Relaxed surfaces of WB (I41/amd)

Miller indices refer to the conventional cell with roughly a = 3.1 Å, c = 16.8 Å. A slab's termination, or an adsorbate's site, needn't be the most stable one. Unless it was free, the lattice is the bulk crystal's, which may come from another functional.

A (112) slab (20 B and 20 W atoms), relaxed in PBEsol:
40
Lattice="4.4124 0 0 0 8.7119 0 0 0 24.0774" pbc="T T F"
B 3.88 0.142 7.394
B 2.739 4.498 7.394
B 1.694 3.091 7.625
B 0.512 7.446 7.625
W 1.658 0.731 7.72
W 0.548 5.087 7.72
W 3.875 2.469 8.007
W 2.743 6.825 8.007
B 0.533 3.862 9.528
B 1.673 8.218 9.528
W 3.893 0.178 9.737
W 2.725 4.534 9.737
W 1.672 1.903 10.079
W 0.535 6.259 10.079
B 3.873 2.566 10.269
B 2.746 6.922 10.269
B 2.761 3.318 11.66
B 3.858 7.674 11.66
W 0.557 3.997 11.805
W 1.65 8.353 11.805
W 3.856 1.362 12.272
W 2.763 5.718 12.272
B 1.651 2.042 12.418
B 0.555 6.398 12.418
B 0.539 2.793 13.809
B 1.667 7.149 13.809
W 2.741 3.457 13.999
W 3.878 7.813 13.999
W 1.687 0.826 14.341
W 0.519 5.182 14.341
B 3.879 1.497 14.549
B 2.74 5.853 14.549
W 0.537 2.891 16.07
W 1.669 7.247 16.07
W 3.864 0.272 16.357
W 2.755 4.628 16.357
B 2.718 2.269 16.452
B 3.901 6.625 16.452
B 1.673 0.862 16.684
B 0.533 5.218 16.684

A (001) slab (8 B and 8 W atoms), relaxed in PBEsol:
16
Lattice="3.12 0 0 0 3.12 0 0 0 30.5418" pbc="T T F"
B 0 2.34 7.584
W 1.56 0.78 8.032
W 0 2.34 9.86
B 1.56 0.78 10.51
B 1.56 2.34 11.59
W 0 0.78 12.271
W 1.56 2.34 14.058
B 0 0.78 14.748
B 1.56 0.78 15.794
W 0 2.34 16.484
W 1.56 0.78 18.271
B 0 2.34 18.952
B 0 0.78 20.032
W 1.56 2.34 20.682
W 0 0.78 22.51
B 1.56 2.34 22.958

A (105) slab (20 B and 20 W atoms), relaxed in PBEsol:
40
Lattice="3.12 0 0 -1.56 11.4835 0 0 0 25.7601" pbc="T T F"
B 2.34 2.656 7.594
B 0.78 7.918 7.937
B -0.78 8.573 8
W 0.78 10.185 8.135
W 0.78 1.115 8.155
W 0.78 3.939 8.579
W -0.78 6.356 8.622
B 2.34 2.412 9.321
B 2.34 0.574 9.715
B 0.78 5.827 10.191
W 0.78 8.178 10.253
W -0.78 10.5 10.36
W 0.78 1.871 10.895
W 2.34 4.233 10.887
B -0.78 6.601 10.889
B 2.34 0.312 11.564
B 0.78 9.966 11.968
B 0.78 3.675 12.534
W 0.78 6.019 12.516
W -0.78 8.39 12.567
W 2.34 2.113 13.244
B 2.34 4.457 13.226
W -0.78 11.226 13.193
B 0.78 9.649 13.792
B 0.78 7.82 14.196
B 0.78 1.531 14.871
W 0.78 3.9 14.873
W -0.78 6.261 14.865
W -0.78 9.116 15.4
W 0.78 11.438 15.507
B 2.34 2.305 15.569
B 0.78 7.558 16.045
B 0.78 5.72 16.439
W 0.78 1.776 17.138
W 2.34 4.193 17.181
W -0.78 7.017 17.606
W 0.78 9.431 17.625
B 2.34 0.215 17.823
B -0.78 11.042 17.76
B 0.78 5.476 18.166

A (1 0 17) slab (44 B and 44 W atoms), relaxed in PBEsol:
88
Lattice="3.12 0 0 -1.56 27.8273 0 0 0 27.4373" pbc="T T F"
B 0.78 4.028 7.618
W 2.34 5.543 7.728
B 0.78 1.073 8.603
W 2.34 2.659 8.577
W 0.78 7.638 8.818
B 2.34 9.391 8.96
B 0.78 12.75 9.228
W -0.78 14.26 9.331
B 0.78 9.805 9.528
B -0.78 25.941 9.514
W 0.78 27.547 9.481
W 0.78 4.723 9.794
B 2.34 6.433 9.938
W 2.34 11.361 10.099
W 0.78 16.36 10.448
B -0.78 22.962 10.396
W 0.78 24.59 10.382
B -0.78 18.107 10.645
W 0.78 1.741 10.773
B 2.34 3.421 10.9
B 0.78 6.784 10.934
W 2.34 8.475 11.109
B -0.78 19.878 11.105
W 0.78 21.625 11.237
W 0.78 13.463 11.423
B -0.78 15.136 11.564
W -0.78 26.615 11.692
B 2.34 0.46 11.874
B 0.78 3.762 11.918
W 2.34 5.474 12.071
B -0.78 16.958 12.057
W 0.78 18.676 12.184
W 0.78 10.46 12.296
B 2.34 12.161 12.505
W -0.78 23.661 12.567
B 0.78 25.339 12.772
B 0.78 0.779 12.886
W 2.34 2.483 13.055
B -0.78 13.979 13.064
W 0.78 7.539 13.24
W 0.78 15.683 13.209
W -0.78 20.675 13.407
B 2.34 9.204 13.47
B 0.78 22.364 13.623
B -0.78 25.659 13.815
B 2.34 10.992 13.968
W 0.78 27.348 14.031
W 0.78 4.513 14.228
W 0.78 12.657 14.197
B 2.34 6.217 14.373
W -0.78 17.713 14.382
B 0.78 19.418 14.552
B -0.78 22.684 14.665
B 2.34 8.035 14.932
W 0.78 24.362 14.871
W 0.78 9.736 15.141
W 0.78 1.52 15.254
B 2.34 3.238 15.381
W -0.78 14.723 15.366
B 0.78 16.434 15.519
B -0.78 19.736 15.563
W 0.78 21.408 15.745
B 2.34 5.06 15.873
W 0.78 6.733 16.014
W -0.78 26.398 16.2
B 2.34 0.319 16.332
W 2.34 11.721 16.329
B 0.78 13.412 16.503
B -0.78 16.776 16.537
W 0.78 18.456 16.665
B 2.34 2.09 16.793
W 0.78 3.837 16.989
B 0.78 25.061 17.041
W -0.78 23.433 17.056
W 2.34 8.835 17.338
B 2.34 13.763 17.5
W 0.78 15.473 17.643
B 0.78 10.391 17.909
B 0.78 22.082 17.923
W -0.78 20.476 17.956
W 2.34 5.937 18.106
B 0.78 7.447 18.209
B 2.34 10.805 18.477
W 0.78 12.558 18.62
B 0.78 19.124 18.834
W -0.78 17.537 18.861
W -0.78 14.654 19.709
B 0.78 16.168 19.819

A (106) slab (40 B and 40 W atoms), relaxed in PBEsol:
80
Lattice="3.12 0 0 0 25.1906 0 0 0 24.9179" pbc="T T F"
B 2.34 21.302 7.385
B 2.34 2.374 7.547
B 0.78 21.95 7.503
W 2.34 17.323 7.822
W 2.34 23.552 7.76
W 0.78 0.785 7.977
W 0.78 19.678 7.954
B 0.78 15.754 8.247
B 0.78 7.637 8.366
B 2.34 8.284 8.499
W 0.78 3.577 8.639
B 0.78 13.933 8.58
W 0.78 9.892 8.787
W 2.34 6.011 8.903
W 2.34 12.298 9.061
B 2.34 1.986 9.245
B 2.34 0.114 9.484
B 2.34 19.036 9.473
W 2.34 15.078 9.75
W 2.34 21.387 9.715
W 0.78 17.388 10.017
W 0.78 23.695 10.001
B 0.78 19.765 10.225
B 0.78 13.458 10.335
B 0.78 5.325 10.419
B 0.78 11.607 10.55
W 0.78 7.666 10.694
W 0.78 1.314 10.764
W 2.34 3.671 10.963
W 2.34 9.968 11.024
B 2.34 6.035 11.176
B 2.34 24.889 11.304
B 2.34 16.705 11.612
B 2.34 23.03 11.562
W 2.34 19.046 11.794
W 2.34 12.734 11.906
W 0.78 21.413 12.035
W 0.78 15.087 12.16
B 0.78 11.125 12.339
B 0.78 17.427 12.372
B 0.78 2.969 12.546
B 0.78 9.271 12.579
W 0.78 5.309 12.758
W 0.78 24.174 12.882
W 2.34 7.662 13.012
W 2.34 1.35 13.124
B 2.34 3.691 13.306
B 2.34 22.557 13.356
B 2.34 20.698 13.614
B 2.34 14.361 13.742
W 2.34 10.428 13.893
W 2.34 16.725 13.955
W 0.78 12.73 14.224
W 0.78 19.082 14.154
B 0.78 8.789 14.368
B 0.78 15.071 14.499
B 0.78 6.938 14.583
B 0.78 0.631 14.693
W 0.78 3.008 14.901
W 0.78 21.891 14.917
W 2.34 5.318 15.168
W 2.34 24.2 15.203
B 2.34 1.36 15.445
B 2.34 20.282 15.434
B 2.34 18.41 15.673
W 2.34 8.098 15.857
W 2.34 14.385 16.015
W 0.78 10.504 16.131
B 0.78 6.463 16.338
W 0.78 16.819 16.279
B 2.34 12.112 16.419
B 0.78 12.759 16.552
B 0.78 4.642 16.67
W 0.78 19.611 16.941
W 0.78 0.718 16.964
W 2.34 3.073 17.096
W 2.34 22.034 17.158
B 2.34 18.022 17.371
B 0.78 23.636 17.415
B 2.34 24.285 17.533

A (107) slab (24 B and 24 W atoms), relaxed in PBEsol:
48
Lattice="3.12 0 0 -1.56 13.7942 0 0 0 25.2103" pbc="T T F"
B 0.78 7.276 7.422
W 0.781 3.255 7.522
B -0.78 7.915 7.595
B 2.34 1.652 7.821
W 2.34 5.608 7.848
W 0.78 9.497 7.979
B 0.78 13.57 8.017
W -0.78 11.894 8.396
W 0.78 0.843 9.247
B 0.78 4.841 9.309
W 2.34 3.149 9.71
B 0.78 12.98 9.726
W 0.78 7.167 9.75
B 0.78 11.106 9.841
B 2.34 5.506 10.118
W -0.78 9.449 10.222
B 0.78 2.351 11.235
W -0.78 12.162 11.229
W 0.78 4.664 11.624
B 0.78 10.516 11.617
W 2.34 0.698 11.651
B 0.78 8.647 11.723
B 2.34 3.006 12.053
W -0.78 6.997 12.076
W -0.78 9.686 13.135
B -0.78 13.677 13.157
B 0.78 8.036 13.487
W 0.78 2.191 13.56
B 0.78 6.167 13.593
W 0.78 12.019 13.586
B 2.34 0.537 13.975
W 2.34 4.521 13.981
W -0.78 7.234 14.989
B -0.78 11.177 15.092
B 0.78 5.577 15.369
B 0.78 3.703 15.485
W 0.78 9.516 15.46
W -0.78 13.533 15.5
B 0.78 11.842 15.901
W 2.34 2.045 15.963
W 2.34 4.789 16.815
B 0.78 3.113 17.193
W 0.78 7.186 17.232
B 0.78 1.237 17.39
W -0.78 11.075 17.362
B -0.78 8.768 17.616
W 0.779 13.428 17.689
B 0.78 9.407 17.788

A (1 0 15) slab (40 B and 40 W atoms), relaxed in PBEsol:
80
Lattice="3.12 0 0 -1.56 24.8718 0 0 0 26.9639" pbc="T T F"
B 0.78 4.521 7.597
W 2.34 6.04 7.652
W 2.34 3.186 8.601
B 0.78 1.595 8.685
W 0.78 8.176 8.667
B 2.34 9.934 8.75
B 0.78 13.3 8.906
W -0.78 14.812 8.954
B 0.78 10.369 9.299
W 2.34 0.277 9.61
W 0.78 5.297 9.744
B -0.78 23.528 9.71
B 2.34 7.012 9.829
W 2.34 11.941 9.822
W 0.78 16.946 9.997
B -0.78 18.698 10.134
B -0.78 20.479 10.528
W 0.78 22.222 10.594
W 0.78 2.343 10.826
B 0.78 7.398 10.811
B 2.34 4.032 10.892
W 2.34 9.094 10.928
W 0.78 14.091 11.074
B -0.78 15.767 11.158
B -0.78 17.603 11.585
W 0.78 19.321 11.655
B 0.78 4.411 11.899
W -0.78 24.301 11.853
B 2.34 1.106 11.975
W 2.34 6.128 11.993
W 0.78 11.12 12.047
B -0.78 12.827 12.199
B -0.78 14.664 12.696
W 0.78 16.373 12.782
W -0.78 21.366 12.799
B 0.78 1.463 12.974
B 0.78 23.067 12.97
W 2.34 3.172 13.079
W 0.78 8.235 13.089
B 2.34 9.907 13.264
B 2.34 11.711 13.7
W 0.78 13.383 13.874
W -0.78 18.445 13.884
B 0.78 20.155 13.989
B -0.78 23.422 13.994
W 2.34 0.251 14.165
W 0.78 5.244 14.182
B 2.34 6.953 14.267
B 2.34 8.791 14.765
W 0.78 10.498 14.916
W -0.78 15.489 14.971
B -0.78 20.512 14.989
B 0.78 17.207 15.065
W 0.78 22.189 15.111
W 0.78 2.296 15.309
B 2.34 4.015 15.379
B 2.34 5.851 15.806
W 0.78 7.526 15.89
W -0.78 12.524 16.036
B -0.78 17.586 16.072
W 0.78 19.274 16.138
B 0.78 14.22 16.153
B 2.34 1.139 16.436
W -0.78 24.267 16.37
B 2.34 2.92 16.83
W 0.78 4.671 16.967
W 2.34 9.677 17.142
B -0.78 14.606 17.135
W 0.78 16.321 17.22
B 0.78 22.961 17.254
W -0.78 21.341 17.354
B 0.78 11.249 17.665
W 2.34 6.806 18.01
B 0.78 8.318 18.058
B 2.34 11.684 18.214
W 0.78 13.442 18.296
B 0.78 20.022 18.278
W -0.78 18.432 18.363
W -0.78 15.577 19.312
B 0.78 17.097 19.366

A (1 0 13) slab (36 B and 36 W atoms), relaxed in PBEsol:
72
Lattice="3.12 0 0 -1.56 21.9618 0 0 0 26.3387" pbc="T T F"
B 0.78 5.124 7.575
W 2.34 6.648 7.558
W 0.78 8.835 8.475
B 2.34 10.595 8.479
B 0.78 13.967 8.487
W -0.78 15.479 8.468
W 2.34 3.841 8.636
B 0.78 2.241 8.798
B 0.78 11.055 9.01
W 0.78 17.656 9.415
W -0.78 12.649 9.461
B -0.78 19.406 9.474
W 0.78 6.008 9.679
B 2.34 7.726 9.686
W 2.34 0.98 9.753
B -0.78 21.207 9.796
W 0.78 14.854 10.619
B -0.78 16.529 10.629
B 0.78 8.156 10.652
W 2.34 9.855 10.693
W 0.78 3.102 10.895
B 2.34 4.795 10.885
B -0.78 18.379 10.974
W 0.78 20.097 10.963
W 0.78 11.931 11.722
B -0.78 13.643 11.799
B 0.78 5.221 11.871
W 2.34 6.941 11.888
W 0.78 0.224 12.019
B 2.34 1.921 12.092
B -0.78 15.502 12.213
W 0.78 17.213 12.225
W 0.78 9.098 12.891
B 2.34 10.776 12.991
B 0.78 2.322 13.069
W 2.34 4.037 13.105
W -0.78 19.337 13.234
B -0.78 12.598 13.347
B 0.78 21.052 13.269
W 0.78 14.276 13.448
W 0.78 6.161 14.114
B 2.34 7.872 14.125
B -0.78 21.453 14.247
W 2.34 1.188 14.32
B 2.34 9.731 14.539
W -0.78 16.433 14.45
B 0.78 18.153 14.468
W 0.78 11.443 14.616
W 0.78 3.277 15.376
B 2.34 4.995 15.365
W 0.78 20.272 15.443
B -0.78 18.579 15.454
W -0.78 13.519 15.646
B 2.34 6.845 15.71
W 0.78 8.52 15.72
B 0.78 15.218 15.687
B 2.34 2.167 16.543
W 0.78 0.432 16.585
B -0.78 15.648 16.653
W 0.78 17.366 16.659
B 2.34 3.968 16.865
W 0.78 5.718 16.924
W 2.34 10.725 16.877
B 0.78 12.319 17.328
B 0.78 21.133 17.541
W -0.78 19.533 17.702
W 2.34 7.895 17.871
B 0.78 9.407 17.851
B -0.78 12.779 17.86
W 0.78 14.539 17.864
W -0.78 16.726 18.78
B 0.78 18.25 18.764

A (1 0 11) slab (32 B and 32 W atoms), relaxed in PBEsol:
64
Lattice="3.12 0 0 -1.56 19.1181 0 0 0 26.3168" pbc="T T F"
W 2.339 0.451 7.582
B -0.781 18.06 7.711
W 0.78 2.646 8.402
B 2.34 4.374 8.351
B 2.34 6.24 8.496
W 0.779 7.874 8.499
W 0.779 16.813 8.824
B -0.781 15.257 9.053
B 0.779 11.883 9.166
W -0.78 10.131 9.271
B -0.781 12.391 9.625
B 2.34 1.609 9.69
W 0.78 5.184 9.749
W -0.78 19.045 9.765
B 2.34 3.474 9.925
W 0.779 14.007 10.038
W 2.34 7.369 10.631
B 0.78 9.097 10.554
B 0.78 17.913 11.038
W -0.78 16.239 11.125
W 0.78 2.364 11.239
B 2.34 0.676 11.326
W 0.78 11.3 11.429
B -0.78 9.591 11.472
B 0.78 6.277 11.977
W 2.34 4.572 12.087
W -0.78 13.449 12.324
B 0.78 15.141 12.372
W -0.781 18.68 12.644
B 0.78 17 12.681
W 0.78 8.473 12.795
B 2.34 6.757 12.903
B 0.78 3.474 13.414
W 2.34 1.758 13.521
B 0.78 12.349 13.635
W -0.779 10.669 13.673
B 0.78 14.209 13.945
W -0.78 15.9 13.992
W 0.78 5.659 14.229
B 2.34 3.954 14.34
B 0.78 0.64 14.845
W 0.78 18.049 14.888
B 0.78 9.555 14.991
W 2.34 7.867 15.078
W -0.78 13.11 15.191
B 0.78 11.436 15.279
W 0.78 2.862 15.686
B 2.34 1.134 15.763
W 0.781 15.342 16.279
B 0.78 6.757 16.392
W 2.34 5.047 16.568
B 0.78 8.622 16.627
W -0.78 10.305 16.552
B -0.779 16.959 16.692
W 0.78 0.1 17.045
B 0.781 17.466 17.151
B -0.779 14.092 17.264
W 0.781 12.536 17.493
W 2.341 2.358 17.818
B 0.78 3.991 17.821
W 2.34 7.585 17.914
B 0.78 5.857 17.965
B -0.779 11.289 18.606
W 0.781 9.78 18.735

A (1 0 11) slab (32 B and 32 W atoms), relaxed in PBEsol:
64
Lattice="3.12 0 0 -1.56 19.1181 0 0 0 25.629" pbc="T T F"
W 0.78 2.29 7.512
B 2.34 0.76 7.629
W 0.78 11.166 7.893
B -0.78 9.658 8.002
B 0.78 6.29 8.198
W 2.34 4.532 8.297
B 2.34 6.784 8.694
W -0.78 13.388 8.71
B 0.78 15.133 8.668
W -0.78 18.67 8.735
B 0.78 16.965 8.875
W 0.78 8.402 9.055
B 0.78 3.502 9.576
W 2.34 1.787 9.667
B 0.78 12.342 9.992
W -0.78 10.671 10.079
W -0.78 15.916 10.097
B 0.78 14.207 10.229
B 2.34 3.992 10.508
W 0.78 5.689 10.452
B 0.78 0.654 10.941
W 0.78 18.073 11.014
B 0.78 9.537 11.332
W 2.34 7.826 11.357
W -0.78 13.115 11.544
B 0.78 11.414 11.632
W 0.78 2.855 11.817
B 2.34 1.134 11.892
W 0.78 15.303 12.426
B -0.78 17.004 12.353
W 2.34 5.07 12.691
B 0.78 6.752 12.69
B 0.78 8.595 12.939
W -0.78 10.276 12.938
W 0.78 0.043 13.203
B 0.78 17.461 13.276
B -0.78 14.212 13.737
W 0.78 12.491 13.812
B 0.78 3.933 13.997
W 2.34 2.232 14.085
B 0.78 5.81 14.297
W 2.34 7.52 14.272
W -0.78 16.392 14.615
B 0.78 14.692 14.689
B -0.78 11.355 15.121
W 0.78 9.657 15.177
B 0.78 1.139 15.4
W 2.34 4.676 15.55
W 0.78 18.549 15.532
B 0.78 3.004 15.637
W -0.78 13.559 15.962
B 0.78 11.844 16.053
W 0.78 6.945 16.574
B -0.78 17.499 16.754
W 2.34 1.958 16.919
B 2.34 8.562 16.935
W 0.78 15.795 16.894
B 0.78 0.213 16.961
W -0.78 10.814 17.332
B 0.78 9.057 17.431
B 2.34 5.688 17.627
W 0.78 4.18 17.736
B -0.78 14.586 18
W 0.78 13.056 18.117

A (109) slab (28 B and 28 W atoms), relaxed in PBEsol:
56
Lattice="3.12 0 0 -1.56 16.3755 0 0 0 25.5063" pbc="T T F"
W 2.34 0.555 7.567
B -0.78 15.438 7.796
W 0.78 8.053 7.893
B 2.34 4.551 8.015
B 2.34 6.426 8.017
W 0.78 2.838 8.203
B 0.78 12.1 8.253
W -0.78 10.357 8.492
B -0.78 12.634 8.701
W 0.78 14.272 8.945
W 0.78 5.47 9.35
B 2.34 1.893 9.564
B 2.34 3.776 9.655
W 0.78 0.234 9.787
B 0.78 9.429 9.848
W 2.34 7.713 10.059
W 0.78 11.686 10.549
B -0.78 9.997 10.732
W 0.78 2.787 11.051
B 0.78 15.591 11.131
B 2.34 1.107 11.277
W -0.78 13.892 11.287
B 0.78 6.742 11.488
W 2.34 5.048 11.727
W 0.78 8.993 12.131
B 2.34 7.292 12.375
W 0.78 0.087 12.672
B 0.78 12.937 12.702
W -0.78 11.263 12.835
B 0.78 14.788 12.805
B 0.78 4.058 13.132
W 2.34 2.357 13.375
W 0.78 6.302 13.78
B 2.34 4.608 14.018
B 0.78 10.243 14.229
W -0.78 13.834 14.219
B 0.78 12.135 14.376
W -0.78 8.563 14.456
B 0.78 1.353 14.775
W 0.78 16.04 14.957
W 0.78 3.637 15.447
B 2.34 1.922 15.658
W -0.78 11.116 15.719
B 0.78 7.574 15.852
B 0.78 9.457 15.942
W 2.34 5.88 16.156
W 0.78 13.454 16.562
B -0.78 15.092 16.805
W 0.78 0.994 17.015
W -0.78 8.512 17.304
B 0.78 15.626 17.253
B 0.78 4.924 17.489
B 0.78 6.799 17.491
W 2.34 3.297 17.613
B -0.78 12.288 17.711
W 0.78 10.796 17.939
